Relaxed structures from a DFT study of interstitial H in amorphous In-Ga-Zn oxide (In:Ga:Zn = 1:3:2)

They can include metastable forms and reference structures, such as a clean host or a free molecule. Learned potentials proposed many of the starting structures, and made any amorphous part.

A periodic cell (Ga36HIn12O96Zn24, charge +1), relaxed in r2SCAN:
169
Lattice="12.8171 0 0 0 12.8171 0 0 0 12.8171" pbc="T T T"
O 4.74 9.551 0.003
O 12.771 0.404 0.136
O 2.79 3.246 0.073
Ga 3.18 10.573 0.079
O 12.566 10.738 0.487
O 11.568 6.434 0.648
Zn 4.363 7.69 0.625
Ga 2.889 5.028 0.725
O 2.925 12.292 0.669
Ga 12.688 5.004 0.804
O 6.238 7.202 0.759
Ga 9.82 0.537 0.959
O 6.207 12.202 0.96
O 12.597 3.145 1.058
Ga 9.351 9.114 1.094
In 0.315 8.878 1.164
Ga 4.364 2.661 1.306
Zn 6.166 10.262 1.339
O 2.418 9.581 1.506
O 8.876 7.342 1.585
Zn 7.842 3.287 1.658
O 4.314 4.488 1.725
O 1.411 5.478 1.674
O 8.399 1.297 1.764
Ga 12.572 12.1 1.774
O 10.996 9.04 1.988
O 8.05 10.076 1.996
Ga 6.755 0.628 2.166
O 6.096 2.424 2.25
O 3.774 6.994 2.322
Ga 7.192 7.122 2.325
O 10.848 12.647 2.33
Zn 2.765 0.202 2.401
In 10.751 6.882 2.514
O 0.782 0.593 2.739
Ga 0.127 2.314 2.703
O 3.656 1.818 2.871
O 11.685 5.027 2.914
O 0.442 7.763 2.882
O 8.84 4.314 2.995
O 6.448 5.564 3.038
O 5.013 10.457 3.023
Ga 3.177 10.173 3.145
Ga 2.231 7.443 3.225
O 0.093 10.934 3.285
O 11.206 2.251 3.418
Ga 4.527 5.543 3.378
Zn 0.674 5.138 3.623
Ga 10.484 3.911 3.707
O 7.237 8.176 3.846
O 6.073 0.333 3.85
Ga 8.171 9.766 3.852
O 2.732 11.787 3.942
O 1.036 3.255 3.961
In 11.468 9.566 4.016
Ga 10.803 0.541 4.059
Ga 5.501 2.168 4.131
Ga 7.53 4.729 4.268
O 2.369 5.882 4.258
O 2.704 8.864 4.307
O 10.446 7.647 4.368
O 4.454 3.818 4.473
Ga 5.55 11.471 4.501
O 9.698 10.513 4.61
Ga 0.881 12.107 4.578
In 2.744 2.515 4.816
O 7.055 3.026 4.877
O 7.192 10.834 4.996
O 9.316 0.698 5.099
O 4.808 6.418 5.128
O 12.063 0.001 5.253
O 10.102 4.087 5.492
Zn 6.419 7.485 5.453
O 1.727 0.833 5.588
O 0.094 5.685 5.67
O 4.522 1.516 5.814
O 7.46 5.716 5.802
Zn 11.631 7.225 5.777
O 12.424 9.001 5.811
Zn 1.594 9.144 5.84
Ga 1.919 5.958 6.034
In 8.703 2.444 6.053
In 8.743 11.787 6.099
O 1.278 11.048 6.243
O 4.79 11.285 6.19
In 4.902 4.817 6.351
In 3.04 12.283 6.5
Zn 12.754 1.132 6.754
O 2.73 4.439 6.787
In 11.74 4.517 6.92
O 2.144 7.541 6.877
O 7.448 1.08 7.114
Zn 8.87 5.584 7.057
O 6.456 8.452 7.105
Ga 5.681 1.75 7.235
Zn 12.346 10.364 7.254
O 11.53 2.534 7.447
O 10.676 6.412 7.38
Zn 5.912 10.289 7.514
O 10.476 11.148 7.643
O 5.711 3.565 7.695
O 8.922 3.534 7.827
O 7.713 11.181 7.893
O 1.618 1.987 7.975
Ga 1.905 3.732 8.34
O 12.636 12.762 8.427
O 0.351 4.744 8.539
Ga 2.834 7.705 8.559
Ga 9.127 10.231 8.617
O 12.264 9.023 8.736
O 2.852 12.228 8.674
Ga 10.237 2.591 8.779
O 7.854 5.808 8.784
O 4.314 6.593 8.769
In 6.324 7.302 8.761
Ga 11.031 7.705 8.785
O 5.496 0.96 8.875
Zn 7.143 3.981 8.952
Ga 1.377 0.583 9.116
O 9.299 8.491 9.098
O 2.329 9.339 9.133
In 7.627 0.631 9.223
O 9.838 0.859 9.212
H 1.086 6.031 9.192
O 5.051 9.95 9.31
Ga 11.029 12.175 9.258
O 1.683 6.677 9.679
Ga 3.414 10.712 9.783
Zn 4.036 0.613 9.947
O 2.806 3.879 9.955
Zn 9.425 5.582 9.967
O 11.259 6.476 10.139
O 9.437 11.236 10.134
O 7.634 2.583 10.22
O 10.364 3.811 10.206
Zn 12.251 4.548 10.317
Zn 4.035 5.372 10.333
Zn 0.627 9.597 10.27
O 12.085 11.249 10.556
O 2.249 1.058 10.729
O 6.53 7.735 10.732
O 5.78 4.803 10.854
O 0.141 2.677 10.964
Zn 8.462 8.434 10.979
Zn 5.769 9.546 11.083
O 4.509 11.929 11.129
O 7.262 0.034 11.223
Ga 1.975 2.892 11.292
O 2.167 10.751 11.301
O 8.938 6.589 11.549
Ga 1.43 6.739 11.531
Zn 9.067 2.993 11.56
Zn 6.254 3.065 11.58
Ga 8.361 11.46 11.617
O 0.571 5.143 11.841
Zn 10.848 7.192 11.912
O 0.592 8.298 11.934
O 7.504 9.915 11.967
In 7.014 5.999 12.078
Ga 11.192 10.759 12.059
Zn 1.523 12.526 12.088
Ga 5.628 0.065 12.185
O 3.19 6.357 12.189
O 10.197 9.12 12.201
Ga 12.125 2.021 12.45
O 5.145 1.832 12.539
O 10.296 1.871 12.567
O 7.744 3.974 12.691
O 9.766 11.794 12.776

A periodic cell (Ga36HIn12O96Zn24, charge +1), relaxed in HSE06:
169
Lattice="12.8171 0 0 0 12.8171 0 0 0 12.8171" pbc="T T T"
O 12.766 0.396 0.137
O 2.799 3.253 0.061
Ga 3.189 10.571 0.062
O 12.542 10.742 0.501
O 11.513 6.346 0.643
Zn 4.366 7.686 0.631
O 2.937 12.286 0.634
Ga 2.89 5.022 0.728
Ga 12.698 4.984 0.818
O 6.243 7.2 0.765
Ga 9.804 0.542 0.958
O 6.203 12.216 0.953
O 12.603 3.129 1.067
Ga 9.366 9.095 1.105
In 0.342 8.909 1.171
Ga 4.363 2.655 1.303
Zn 6.167 10.277 1.326
O 2.429 9.59 1.492
O 8.89 7.337 1.605
O 8.38 1.302 1.746
Zn 7.84 3.303 1.672
O 4.327 4.48 1.707
O 1.417 5.437 1.693
Ga 12.538 12.098 1.782
O 11.013 9.013 1.983
O 8.058 10.063 1.975
Ga 6.738 0.643 2.157
O 6.092 2.434 2.28
O 3.778 6.964 2.325
Ga 7.205 7.119 2.323
O 10.822 12.655 2.336
Zn 2.731 0.157 2.364
In 10.775 6.861 2.504
O 0.762 0.574 2.737
Ga 0.126 2.299 2.704
O 3.613 1.78 2.791
O 0.47 7.753 2.839
O 11.711 5.019 2.942
O 8.873 4.309 2.996
O 6.489 5.545 3.022
O 5.009 10.475 3.015
Ga 3.186 10.154 3.136
Ga 2.238 7.412 3.228
Ga 4.577 5.52 3.349
O 0.048 10.933 3.297
O 11.21 2.245 3.413
Zn 0.703 5.087 3.644
Ga 10.506 3.904 3.715
O 6.077 0.347 3.843
O 7.208 8.188 3.825
Ga 8.149 9.765 3.828
O 2.703 11.758 3.911
O 1.058 3.204 3.966
In 11.45 9.542 4.008
Ga 10.807 0.55 4.068
Ga 5.587 2.191 4.173
Ga 7.588 4.756 4.272
O 2.351 5.89 4.297
O 10.463 7.625 4.343
O 2.708 8.847 4.289
O 4.437 3.782 4.434
Ga 5.546 11.489 4.488
O 9.685 10.472 4.603
Ga 0.875 12.095 4.574
In 2.782 2.398 4.701
O 7.106 3.063 4.903
O 7.193 10.861 4.948
O 9.335 0.686 5.133
O 4.857 6.348 5.101
O 12.087 0.04 5.248
O 10.132 4.041 5.497
Zn 6.44 7.458 5.451
O 1.782 0.79 5.591
O 0.079 5.664 5.696
O 7.582 5.791 5.747
O 4.587 1.555 5.794
Zn 11.617 7.206 5.773
O 12.415 8.982 5.789
Zn 1.583 9.123 5.812
In 8.733 2.441 6.078
Ga 1.885 5.972 6.062
In 8.755 11.754 6.069
O 1.262 11.023 6.232
O 4.782 11.289 6.171
In 4.808 4.757 6.317
In 3.011 12.206 6.518
Zn 12.751 1.14 6.772
O 2.726 4.511 6.859
In 11.731 4.515 6.943
O 2.143 7.554 6.886
Zn 8.878 5.609 7.084
O 6.4 8.413 7.11
O 7.464 1.116 7.159
Ga 5.695 1.769 7.246
Zn 12.327 10.322 7.246
O 10.688 6.41 7.396
O 11.53 2.549 7.477
Zn 5.91 10.266 7.5
O 10.495 11.151 7.642
O 5.72 3.594 7.662
O 8.941 3.55 7.836
O 7.732 11.108 7.804
O 1.6 2.007 7.967
Ga 1.887 3.745 8.356
O 12.631 12.788 8.455
O 0.336 4.751 8.559
Ga 2.809 7.715 8.573
Ga 9.138 10.232 8.593
O 12.27 9.002 8.731
O 2.842 12.237 8.67
Ga 10.243 2.605 8.804
O 7.842 5.821 8.793
O 4.288 6.633 8.829
In 6.293 7.287 8.768
Ga 11.032 7.7 8.799
O 5.504 1.015 8.895
Zn 7.148 3.992 8.926
Ga 1.377 0.609 9.111
O 9.316 8.502 9.096
O 2.314 9.353 9.132
O 9.837 0.878 9.232
H 1.07 6.043 9.215
In 7.634 0.719 9.258
O 5.033 9.978 9.302
Ga 11.021 12.18 9.256
O 1.656 6.693 9.695
Ga 3.399 10.717 9.779
Zn 4.034 0.61 9.935
O 2.79 3.885 9.964
Zn 9.418 5.596 9.981
O 9.412 11.258 10.097
O 7.641 2.634 10.236
O 10.36 3.824 10.224
O 11.246 6.484 10.158
Zn 12.247 4.558 10.338
Zn 0.616 9.595 10.272
Zn 4.016 5.383 10.354
O 12.055 11.229 10.555
O 2.24 1.069 10.719
O 6.528 7.747 10.719
O 5.759 4.831 10.891
O 0.138 2.684 10.988
Zn 8.454 8.449 10.964
Zn 5.763 9.556 11.065
O 4.515 11.949 11.122
O 7.263 0.055 11.218
Ga 1.969 2.898 11.297
O 2.171 10.753 11.296
Ga 1.419 6.744 11.547
Zn 9.078 3.029 11.593
Zn 6.261 3.101 11.601
O 8.916 6.606 11.552
Ga 8.361 11.475 11.59
O 0.576 5.148 11.858
Zn 10.825 7.186 11.935
O 7.495 9.942 11.926
O 0.583 8.296 11.958
In 7.004 6.02 12.075
Ga 11.18 10.76 12.067
Zn 1.527 12.534 12.085
Ga 5.632 0.078 12.18
O 3.171 6.364 12.209
O 10.185 9.126 12.211
Ga 12.123 2.012 12.461
O 5.171 1.843 12.557
O 10.298 1.878 12.583
O 7.746 4.003 12.707
O 4.74 9.548 12.812
O 9.759 11.815 12.753

A periodic cell (Ga36HIn12O96Zn24, charge -1), relaxed in r2SCAN:
169
Lattice="12.8171 0 0 0 12.8171 0 0 0 12.8171" pbc="T T T"
O 12.639 0.38 0.099
O 2.847 3.283 0.05
O 4.864 9.625 0.08
O 12.616 10.747 0.453
O 11.398 6.2 0.563
Ga 12.723 4.975 0.744
O 2.748 12.324 0.666
Ga 2.904 5.059 0.78
O 6.187 7.236 0.766
Zn 4.294 7.816 0.76
Ga 9.827 0.593 0.926
O 12.628 3.117 1.04
In 0.493 8.928 1.107
Ga 9.398 9.102 1.08
O 6.333 12.287 1.052
Ga 4.373 2.693 1.354
O 2.564 9.61 1.418
Zn 6.214 10.336 1.413
O 8.861 7.363 1.558
O 8.446 1.432 1.738
Zn 7.799 3.446 1.655
O 1.388 5.372 1.73
O 4.327 4.51 1.769
Ga 12.532 12.107 1.76
O 11.062 8.972 1.914
O 8.124 10.106 1.967
Ga 6.834 0.757 2.236
O 6.118 2.522 2.312
Ga 7.18 7.145 2.299
O 10.796 12.645 2.311
Zn 2.74 0.206 2.41
In 10.742 6.816 2.429
O 3.805 7.014 2.465
O 0.747 0.587 2.714
Ga 0.122 2.314 2.704
O 0.49 7.778 2.793
O 3.64 1.813 2.855
O 8.874 4.45 2.949
O 11.716 5.01 2.928
O 6.49 5.583 3.043
Ga 3.211 10.172 3.117
O 5.045 10.558 3.069
O 0.054 10.943 3.244
O 11.162 2.268 3.335
Ga 2.233 7.428 3.327
Ga 4.584 5.551 3.437
Zn 0.705 5.039 3.612
Ga 10.475 3.927 3.676
O 7.221 8.229 3.802
Ga 8.249 9.758 3.82
O 6.179 0.457 3.908
O 2.685 11.746 3.927
Ga 10.751 0.585 4.02
O 1.048 3.162 4.014
In 11.576 9.444 3.958
Ga 5.588 2.311 4.226
Ga 7.615 4.835 4.303
O 2.297 5.883 4.349
O 10.445 7.586 4.285
O 2.662 8.912 4.303
O 4.447 3.893 4.516
Ga 5.648 11.597 4.515
Ga 0.822 12.135 4.546
O 9.797 10.423 4.607
In 2.785 2.423 4.863
O 7.168 3.128 4.877
O 7.285 10.875 4.926
O 9.273 0.678 5.089
O 4.855 6.463 5.14
O 12.049 0.14 5.186
Zn 6.427 7.56 5.446
O 10.049 4.052 5.452
O 1.823 0.698 5.628
O 12.775 5.531 5.63
Zn 11.585 7.123 5.722
O 4.6 1.649 5.782
O 7.574 5.887 5.777
O 12.491 8.826 5.757
Zn 1.736 9.155 5.997
In 8.724 2.429 6.094
Ga 1.724 5.834 6.087
In 8.834 11.723 6.078
O 0.952 11.06 6.172
O 4.986 11.594 6.226
In 4.722 4.963 6.502
In 2.938 11.852 6.475
Zn 12.773 1.09 6.764
O 2.623 4.354 6.802
H 3.129 9.925 6.846
In 11.632 4.406 6.923
O 1.97 7.39 6.938
Zn 8.853 5.6 7.104
O 6.518 8.578 7.087
Zn 12.237 10.237 7.137
O 7.396 1.186 7.173
Ga 5.596 1.769 7.303
O 11.374 2.406 7.381
O 10.649 6.383 7.359
Zn 5.87 10.379 7.505
O 10.44 11.121 7.597
O 5.664 3.603 7.705
O 1.502 1.924 7.949
O 8.946 3.571 7.857
O 7.712 11.245 7.91
O 4.466 6.433 8.308
Ga 1.793 3.663 8.363
O 0.224 4.61 8.486
Ga 2.834 7.482 8.524
O 12.591 12.763 8.462
Ga 9.088 10.223 8.598
In 6.367 7.33 8.677
Ga 10.953 7.659 8.742
O 12.133 9.015 8.701
O 2.776 12.112 8.686
Ga 10.226 2.567 8.831
O 7.847 5.811 8.823
O 5.431 0.932 8.94
Zn 7.131 3.981 8.897
O 9.217 8.47 9.039
Ga 1.369 0.536 9.116
In 7.589 0.667 9.22
O 2.18 9.067 9.178
O 9.807 0.833 9.262
O 4.958 10.025 9.307
Ga 11.028 12.145 9.252
Ga 3.209 10.496 9.619
O 2.863 3.628 9.866
O 2.342 6.375 9.888
Zn 4.032 0.333 10.024
Zn 9.409 5.547 10.033
Zn 3.974 5.266 10.073
O 11.218 6.481 10.128
O 9.516 11.178 10.121
O 7.593 2.628 10.224
O 10.382 3.804 10.238
Zn 0.502 9.482 10.245
Zn 12.319 4.632 10.3
O 12.137 11.211 10.559
O 6.434 7.795 10.656
O 2.219 0.935 10.753
O 5.655 4.865 10.838
Zn 8.42 8.441 10.936
O 0.189 2.695 10.972
Zn 5.73 9.644 11.08
O 7.339 0.076 11.236
Ga 2.038 2.794 11.297
O 2.236 10.695 11.257
O 4.609 11.896 11.413
O 8.871 6.635 11.537
Ga 1.58 6.757 11.499
Zn 9.021 3.049 11.579
Zn 6.189 3.152 11.553
Ga 8.417 11.473 11.578
O 0.633 5.191 11.822
Zn 10.88 7.223 11.896
O 0.514 8.223 11.874
O 7.526 9.945 11.856
In 6.901 6.087 12.023
Ga 11.21 10.753 12.056
Zn 1.35 12.378 12.054
O 10.209 9.128 12.172
Ga 5.77 0.155 12.277
Ga 12.116 2.043 12.416
O 10.282 1.922 12.528
O 3.142 6.55 12.516
O 5.215 1.888 12.607
O 7.682 4.063 12.659
O 9.8 11.83 12.745
Ga 3.379 10.756 12.788

A periodic cell (Ga36HIn12O96Zn24, charge -1), relaxed in HSE06:
169
Lattice="12.8171 0 0 0 12.8171 0 0 0 12.8171" pbc="T T T"
O 2.853 3.283 0.037
O 12.633 0.366 0.095
O 4.86 9.621 0.07
O 12.591 10.738 0.478
O 11.385 6.172 0.572
O 2.76 12.316 0.64
Ga 2.903 5.045 0.781
Ga 12.726 4.967 0.752
O 6.195 7.226 0.767
Zn 4.302 7.802 0.762
Ga 9.813 0.594 0.925
O 12.621 3.111 1.049
In 0.515 8.936 1.1
Ga 9.405 9.083 1.089
O 6.335 12.3 1.055
Ga 4.377 2.688 1.36
O 2.57 9.617 1.409
Zn 6.207 10.351 1.405
O 8.87 7.35 1.571
O 8.432 1.433 1.729
Zn 7.797 3.452 1.665
O 1.392 5.341 1.735
O 4.325 4.498 1.768
Ga 12.506 12.104 1.771
O 11.066 8.951 1.919
O 8.124 10.088 1.949
Ga 6.825 0.769 2.238
O 6.116 2.529 2.339
Ga 7.187 7.134 2.298
O 10.78 12.662 2.318
Zn 2.707 0.181 2.383
In 10.753 6.806 2.429
O 3.819 6.995 2.474
O 0.73 0.581 2.702
Ga 0.122 2.309 2.707
O 3.617 1.785 2.812
O 0.526 7.778 2.759
O 11.725 5.011 2.945
O 8.89 4.436 2.959
O 6.508 5.568 3.04
Ga 3.216 10.165 3.107
O 5.04 10.572 3.06
O 11.172 2.272 3.35
Ga 2.249 7.419 3.325
O 0.012 10.953 3.263
Ga 4.606 5.529 3.431
Zn 0.725 5.013 3.619
Ga 10.488 3.928 3.688
O 7.206 8.231 3.785
Ga 8.231 9.754 3.798
O 6.179 0.468 3.908
O 2.658 11.729 3.893
Ga 10.761 0.597 4.032
O 1.075 3.138 4.006
In 11.561 9.434 3.952
Ga 5.631 2.324 4.258
Ga 7.641 4.839 4.304
O 10.461 7.573 4.272
O 2.68 8.905 4.294
O 2.282 5.896 4.367
O 4.435 3.866 4.507
Ga 5.648 11.606 4.502
O 9.782 10.391 4.6
Ga 0.825 12.123 4.554
In 2.814 2.352 4.793
O 7.194 3.142 4.905
O 7.292 10.899 4.878
O 9.3 0.672 5.127
O 4.884 6.411 5.138
O 12.074 0.168 5.185
Zn 6.438 7.54 5.439
O 10.064 4.029 5.462
O 1.868 0.669 5.619
O 12.768 5.518 5.648
O 7.644 5.924 5.738
Zn 11.582 7.117 5.722
O 12.48 8.826 5.739
O 4.627 1.662 5.788
Zn 1.728 9.147 5.973
In 8.741 2.426 6.115
Ga 1.705 5.847 6.097
In 8.845 11.693 6.051
O 0.954 11.052 6.171
O 4.975 11.579 6.201
In 4.674 4.941 6.5
In 2.939 11.829 6.479
Zn 12.75 1.094 6.784
O 2.611 4.402 6.843
In 11.625 4.411 6.937
O 1.966 7.4 6.942
H 3.138 9.937 6.87
Zn 8.856 5.615 7.109
O 6.482 8.544 7.087
Zn 12.234 10.22 7.132
O 7.405 1.221 7.216
Ga 5.603 1.785 7.318
O 11.365 2.424 7.401
O 10.657 6.385 7.371
Zn 5.872 10.363 7.484
O 10.458 11.126 7.596
O 5.659 3.622 7.696
O 7.732 11.185 7.821
O 1.485 1.93 7.934
O 8.954 3.584 7.863
O 4.448 6.431 8.314
Ga 1.774 3.665 8.364
O 0.205 4.6 8.499
Ga 2.816 7.472 8.531
O 12.586 12.779 8.492
Ga 9.099 10.226 8.574
In 6.338 7.318 8.676
O 12.15 8.996 8.692
O 2.777 12.12 8.678
Ga 10.226 2.581 8.849
O 7.835 5.825 8.815
Ga 10.958 7.66 8.752
Zn 7.134 3.992 8.88
O 5.439 0.968 8.96
O 9.238 8.483 9.038
Ga 1.376 0.545 9.103
O 2.184 9.058 9.189
In 7.594 0.746 9.258
O 9.803 0.852 9.276
O 4.95 10.049 9.3
Ga 11.018 12.147 9.256
Ga 3.2 10.493 9.597
O 2.844 3.627 9.861
O 2.335 6.38 9.903
Zn 4.036 0.318 10.015
Zn 9.4 5.562 10.022
Zn 3.964 5.258 10.061
O 11.202 6.49 10.141
O 9.486 11.202 10.089
O 7.599 2.671 10.241
O 10.373 3.817 10.249
Zn 0.497 9.475 10.246
Zn 12.313 4.641 10.314
O 6.429 7.798 10.639
O 12.102 11.186 10.561
O 2.213 0.944 10.737
O 5.64 4.885 10.86
Zn 8.41 8.452 10.914
O 0.187 2.701 10.998
Zn 5.726 9.652 11.065
O 7.343 0.094 11.238
O 2.247 10.71 11.24
Ga 2.033 2.795 11.294
O 4.623 11.912 11.416
O 8.846 6.643 11.529
Ga 1.583 6.758 11.514
Zn 9.033 3.078 11.607
Zn 6.195 3.181 11.574
Ga 8.417 11.484 11.559
O 0.624 5.204 11.835
O 7.52 9.963 11.816
Zn 10.829 7.198 11.92
O 0.543 8.234 11.887
In 6.89 6.103 12.014
Ga 11.202 10.75 12.072
Zn 1.366 12.398 12.052
O 10.198 9.129 12.184
Ga 5.776 0.168 12.282
Ga 12.116 2.032 12.431
O 10.285 1.923 12.541
O 3.134 6.542 12.534
O 5.238 1.899 12.628
O 7.685 4.087 12.673
O 9.793 11.84 12.732
Ga 3.383 10.75 12.768

A periodic cell (Ga36HIn12O96Zn24, charge -1), relaxed in r2SCAN:
169
Lattice="12.8171 0 0 0 12.8171 0 0 0 12.8171" pbc="T T T"
O 2.801 3.238 0.036
O 4.807 9.6 0.031
O 12.591 0.377 0.11
O 12.618 10.734 0.445
O 11.545 6.324 0.609
Ga 2.891 5.022 0.73
Ga 12.767 4.988 0.672
Zn 4.332 7.771 0.699
O 2.688 12.315 0.677
O 6.234 7.223 0.767
Ga 9.802 0.529 0.946
O 12.557 3.15 1.043
O 6.218 12.24 1.04
In 0.487 8.892 1.083
Ga 9.39 9.111 1.143
Ga 4.363 2.659 1.31
Zn 6.214 10.278 1.346
O 2.532 9.631 1.418
Zn 7.796 3.335 1.642
O 4.316 4.48 1.726
O 1.396 5.364 1.701
O 8.893 7.366 1.667
O 8.411 1.316 1.791
Ga 12.548 12.102 1.767
O 11.071 9.022 1.959
O 8.092 10.099 2.014
Ga 6.772 0.673 2.24
O 6.084 2.444 2.25
Ga 7.183 7.123 2.332
O 10.807 12.618 2.334
Zn 2.715 0.295 2.397
O 3.814 7.017 2.408
In 10.817 6.873 2.487
O 0.726 0.62 2.705
Ga 0.095 2.346 2.709
O 0.52 7.774 2.801
O 3.652 1.874 2.903
O 8.805 4.336 2.987
O 11.64 5.019 2.97
O 6.467 5.554 3.024
Ga 3.189 10.213 3.092
O 5.053 10.446 3.089
O 0.122 10.931 3.249
Ga 2.271 7.44 3.304
O 11.174 2.248 3.443
Ga 4.553 5.507 3.358
Zn 0.634 5.131 3.591
Ga 10.428 3.908 3.712
O 7.111 8.229 3.833
O 6.037 0.387 3.899
Ga 8.164 9.761 3.864
O 2.739 11.821 3.89
O 1.006 3.256 3.976
In 11.519 9.546 3.99
Ga 10.768 0.532 4.063
Ga 5.431 2.216 4.154
Ga 7.5 4.725 4.294
O 2.282 5.868 4.289
O 10.491 7.648 4.346
O 2.733 8.92 4.309
O 4.495 3.889 4.543
Ga 5.573 11.519 4.544
O 9.726 10.47 4.577
Ga 0.894 12.101 4.561
O 7.064 2.988 4.8
In 2.706 2.682 4.98
O 4.734 6.489 4.994
O 7.231 10.872 5.007
Zn 5.668 8.128 5.12
O 9.305 0.683 5.155
O 12.025 12.733 5.228
O 1.674 0.865 5.523
O 10.002 4.107 5.487
O 12.814 5.639 5.677
Zn 11.62 7.228 5.808
O 12.463 8.998 5.799
O 4.401 1.572 5.894
O 7.316 5.563 5.919
Zn 1.643 9.129 5.896
In 8.638 2.443 6.074
Ga 1.811 5.839 6.061
In 8.857 11.717 6.125
O 1.334 11.056 6.21
O 4.83 11.464 6.235
In 5.126 5.118 6.422
H 5.24 8.967 6.372
In 3.041 12.403 6.468
Zn 12.696 1.056 6.735
O 2.585 4.261 6.714
O 2.133 7.435 6.844
In 11.651 4.444 6.911
Zn 8.86 5.573 7.039
O 7.266 1.341 7.179
Zn 12.344 10.356 7.262
Ga 5.5 1.881 7.36
O 11.413 2.421 7.362
O 10.653 6.405 7.387
Zn 5.972 10.449 7.531
O 10.344 10.938 7.614
O 5.567 3.689 7.799
O 7.372 9.052 7.794
O 8.956 3.538 7.85
O 7.699 11.574 7.929
O 1.46 1.829 7.968
O 4.673 6.58 8.192
Ga 1.786 3.595 8.306
Ga 3.016 7.571 8.438
O 12.545 12.534 8.35
O 0.248 4.581 8.475
Ga 8.819 10.036 8.551
In 6.559 7.406 8.683
O 12.36 8.942 8.69
O 2.802 12.161 8.655
Ga 10.227 2.522 8.8
O 7.906 5.791 8.803
Ga 11.079 7.665 8.819
Zn 7.171 3.954 8.888
O 5.348 0.988 8.969
O 2.354 9.191 8.968
Ga 1.265 0.415 9.101
In 7.548 0.59 9.157
O 9.807 0.784 9.21
Ga 10.877 12.001 9.212
O 9.474 8.444 9.312
O 5.05 10.063 9.337
Ga 3.318 10.588 9.633
O 2.828 3.618 9.84
O 2.502 6.453 9.801
Zn 4.03 5.229 10.003
Zn 9.453 5.551 10.004
Zn 3.939 0.47 10.06
O 9.333 11.091 10.06
O 7.588 2.566 10.195
O 10.369 3.76 10.219
O 11.301 6.414 10.169
Zn 0.641 9.494 10.229
Zn 12.315 4.599 10.278
O 12.027 11.184 10.536
O 2.093 0.921 10.735
O 6.503 7.74 10.705
O 5.678 4.821 10.809
O 0.116 2.705 10.994
Zn 8.483 8.415 11.041
Zn 5.771 9.549 11.088
O 7.269 0.023 11.216
O 2.18 10.686 11.195
Ga 1.967 2.806 11.27
Ga 1.671 6.742 11.418
O 4.473 11.918 11.387
Zn 9.003 3 11.538
Zn 6.184 3.086 11.507
O 8.907 6.544 11.59
Ga 8.362 11.431 11.571
O 0.72 5.174 11.765
O 0.658 8.226 11.838
Zn 10.842 7.168 11.91
In 6.92 6.019 12.034
O 7.503 9.904 12.002
Ga 11.187 10.72 12.069
Zn 1.304 12.384 12.066
Ga 5.712 0.111 12.241
O 10.208 9.089 12.244
Ga 12.052 2.038 12.438
O 5.148 1.851 12.543
O 3.209 6.485 12.457
O 10.225 1.896 12.574
O 7.66 3.985 12.658
O 9.764 11.794 12.733
Ga 3.328 10.752 12.765
